Relaxed crystal structures

Zn2PI (I-42d), relaxed in r2SCAN+rVV10:
{"group": "I-42d", "cell": {"a": 5.903, "c": 11.577}, "sites": [["P", "4a", 0, 0, 0], ["I", "4b", 0, 0, 0.5], ["Zn", "8d", 0.1629, 0.25, 0.125]]}

Cd2PI (I-42d), relaxed in r2SCAN+rVV10:
{"group": "I-42d", "cell": {"a": 6.34, "c": 12.566}, "sites": [["P", "4a", 0, 0, 0], ["I", "4b", 0, 0, 0.5], ["Cd", "8d", 0.165, 0.25, 0.125]]}

Cd2PCl (I-42d), relaxed in r2SCAN+rVV10:
{"group": "I-42d", "cell": {"a": 5.89, "c": 12.587}, "sites": [["P", "4a", 0, 0, 0], ["Cl", "4b", 0, 0, 0.5], ["Cd", "8d", 0.2015, 0.25, 0.125]]}

Rb2TlP7 (P1), relaxed in r2SCAN+rVV10:
{"group": "P1", "cell": {"a": 6.854, "b": 7.5, "c": 6.928, "alpha": 73.06, "beta": 74.37, "gamma": 56.34}, "sites": [["P", "1a", 0.909, 0.909, 0.273], ["P", "1a", 0.8493, 0.2199, 0.1029], ["P", "1a", 1.1524, 0.671, 0.0569], ["P", "1a", 0.3026, 0.6991, 0.2892], ["P", "1a", 1.1905, 0.102, 0.903], ["P", "1a", 0.2099, 0.86, 0.772], ["P", "1a", 0.4428, -0.0933, 1.1241], ["Tl", "1a", 0.1279, 0.2522, 0.35], ["Rb", "1a", 0.5876, 0.2797, 0.6974], ["Rb", "1a", 0.8315, 0.6487, 0.7446]]}

Cs2TlP7 (Cm), relaxed in r2SCAN+rVV10:
{"group": "Cm", "cell": {"a": 7.571, "b": 11.282, "c": 7.073, "beta": 102.08}, "sites": [["Cs", "4b", 0, 0.1931, 0], ["Tl", "2a", 0.2159, 0, 0.6362], ["P", "2a", 0.3766, 0, 0.2063], ["P", "2a", 0.6348, 0, 0.1174], ["P", "2a", 0.8017, 0, 0.4024], ["P", "4b", 0.1513, 0.3989, 0.5928], ["P", "4b", 0.3993, 0.1511, 0.4061]]}

K2TlP7 (Cc), relaxed in r2SCAN+rVV10:
{"group": "Cc", "cell": {"a": 12.956, "b": 10.977, "c": 7.872, "beta": 108.13}, "sites": [["K", "4a", 0, 0.0218, 0], ["K", "4a", 0.016, 0.4154, 0.9637], ["Tl", "4a", 0.1761, 0.2006, 0.4183], ["P", "4a", 0.2042, 0.193, 0.9369], ["P", "4a", 0.2487, 0.3802, 0.8701], ["P", "4a", 0.2608, 0.0674, 0.7743], ["P", "4a", 0.335, 0.3505, 0.6795], ["P", "4a", 0.3526, 0.2836, 0.123], ["P", "4a", 0.4046, 0.1721, 0.7724], ["P", "4a", 0.4866, 0.2062, 0.0546]]}

Rb2TlP7 (Cc), relaxed in r2SCAN+rVV10:
{"group": "Cc", "cell": {"a": 13.336, "b": 11.322, "c": 8.033, "beta": 110.69}, "sites": [["Rb", "4a", 0, 0.0309, 0], ["Rb", "4a", 0.0277, 0.4169, 0.9792], ["Tl", "4a", 0.1725, 0.1925, 0.4285], ["P", "4a", 0.2137, 0.1937, 0.9388], ["P", "4a", 0.2525, 0.3747, 0.8656], ["P", "4a", 0.2663, 0.0707, 0.7808], ["P", "4a", 0.3307, 0.3449, 0.676], ["P", "4a", 0.3622, 0.2853, 0.1196], ["P", "4a", 0.4041, 0.1737, 0.7741], ["P", "4a", 0.4914, 0.2106, 0.0537]]}

Cs2TlP7 (Cc), relaxed in r2SCAN+rVV10:
{"group": "Cc", "cell": {"a": 13.655, "b": 11.769, "c": 8.361, "beta": 112.89}, "sites": [["Cs", "4a", 0, 0.0376, 0], ["Cs", "4a", 0.0335, 0.417, 0.9851], ["Tl", "4a", 0.1684, 0.19, 0.4395], ["P", "4a", 0.2198, 0.1957, 0.9328], ["P", "4a", 0.2544, 0.3695, 0.8585], ["P", "4a", 0.2694, 0.0771, 0.7814], ["P", "4a", 0.3266, 0.3411, 0.6745], ["P", "4a", 0.3683, 0.2858, 0.1074], ["P", "4a", 0.4028, 0.1771, 0.773], ["P", "4a", 0.4939, 0.2136, 0.0458]]}

Cs2TlAs4P3 (Cc), relaxed in r2SCAN+rVV10:
{"group": "Cc", "cell": {"a": 14.172, "b": 11.81, "c": 8.514, "beta": 113.31}, "sites": [["Cs", "4a", 0, 0.0309, 0], ["Cs", "4a", 0.0356, 0.4181, 0.9736], ["Tl", "4a", 0.1685, 0.1901, 0.431], ["As", "4a", 0.2157, 0.1823, 0.9196], ["As", "4a", 0.2491, 0.3769, 0.8426], ["P", "4a", 0.27, 0.0678, 0.7593], ["P", "4a", 0.3218, 0.3475, 0.6538], ["As", "4a", 0.3742, 0.2829, 0.1128], ["As", "4a", 0.4045, 0.1764, 0.7508], ["P", "4a", 0.4973, 0.2129, 0.0358]]}

Cs2TlAs3P4 (Cc), relaxed in r2SCAN+rVV10:
{"group": "Cc", "cell": {"a": 14.065, "b": 11.759, "c": 8.402, "beta": 113.02}, "sites": [["Cs", "4a", 0, 0.0396, 0], ["Cs", "4a", 0.0469, 0.416, 0.0118], ["Tl", "4a", 0.1704, 0.1794, 0.4447], ["P", "4a", 0.2237, 0.1928, 0.9464], ["P", "4a", 0.2534, 0.3661, 0.8693], ["As", "4a", 0.2746, 0.0631, 0.7906], ["As", "4a", 0.3254, 0.3421, 0.6706], ["P", "4a", 0.3644, 0.2872, 0.1175], ["P", "4a", 0.4084, 0.1726, 0.7798], ["As", "4a", 0.4998, 0.2159, 0.0651]]}

Cs2TlAs3P4 (Cmc21), relaxed in r2SCAN+rVV10:
{"group": "Cmc2_1", "cell": {"a": 11.9, "b": 8.019, "c": 13.07}, "sites": [["Cs", "8b", 0.3049, 0.0723, 0], ["P", "4a", 0, 0.888, 0.1046], ["As", "4a", 0, 0.1518, 0.035], ["P", "4a", 0, 0.2924, 0.1859], ["P", "8b", 0.0937, 0.1364, 0.3006], ["As", "8b", 0.1508, 0.9009, 0.2168], ["Tl", "4a", 0, 0.6603, 0.3222]]}

Cs2TlAs3P4 (Pnma), relaxed in r2SCAN+rVV10:
{"group": "Pnma", "cell": {"a": 12.899, "b": 11.494, "c": 8.325}, "sites": [["Cs", "8d", 0.7254, 0.5575, 0.8264], ["P", "4c", 0.8537, 0.25, 0.664], ["As", "4c", 0.7796, 0.25, 0.9153], ["P", "4c", 0.9296, 0.25, 0.0577], ["P", "8d", 0.048, 0.3471, 0.9131], ["As", "8d", 0.9661, 0.4056, 0.6832], ["Tl", "4c", 0.0667, 0.25, 0.4273]]}
